Relaxed crystal structures

Ga2Te5 (I4/m), relaxed in r2SCAN+rVV10:
{"group": "I4/m", "cell": {"a": 8.004, "c": 6.862}, "sites": [["Ga", "4d", 0, 0.5, 0.25], ["Te", "2a", 0, 0, 0], ["Te", "8h", 0.1855, 0.3303, 0]]}

Cs2GeTe3 (C2/m), relaxed in r2SCAN+rVV10:
{"group": "C2/m", "cell": {"a": 14.69, "b": 7.799, "c": 10.816, "beta": 121.53}, "sites": [["Cs", "4i", 0.0936, 0, 0.367], ["Cs", "4i", 0.2975, 0, 0.1671], ["Ge", "4i", 0.3848, 0, 0.8127], ["Te", "4g", 0, 0.2516, 0], ["Te", "4i", 0.1974, 0, 0.7666], ["Te", "4i", 0.4017, 0, 0.5915]]}

ScAuSn (F-43m), relaxed in r2SCAN+rVV10:
{"group": "F-43m", "cell": {"a": 6.439}, "sites": [["Sc", "4a", 0, 0, 0], ["Au", "4c", 0.25, 0.25, 0.25], ["Sn", "4b", 0.5, 0.5, 0.5]]}

MgZn3Te4 (I-42m), relaxed in r2SCAN+rVV10:
{"group": "I-42m", "cell": {"a": 6.179, "c": 12.318}, "sites": [["Mg", "2a", 0, 0, 0], ["Zn", "2b", 0, 0, 0.5], ["Zn", "4d", 0, 0.5, 0.25], ["Te", "8i", 0.2409, 0.2409, 0.3713]]}

MgZn3Te4 (P-43m), relaxed in r2SCAN+rVV10:
{"group": "P-43m", "cell": {"a": 6.174}, "sites": [["Mg", "1a", 0, 0, 0], ["Zn", "3c", 0, 0.5, 0.5], ["Te", "4e", 0.2572, 0.2572, 0.2572]]}
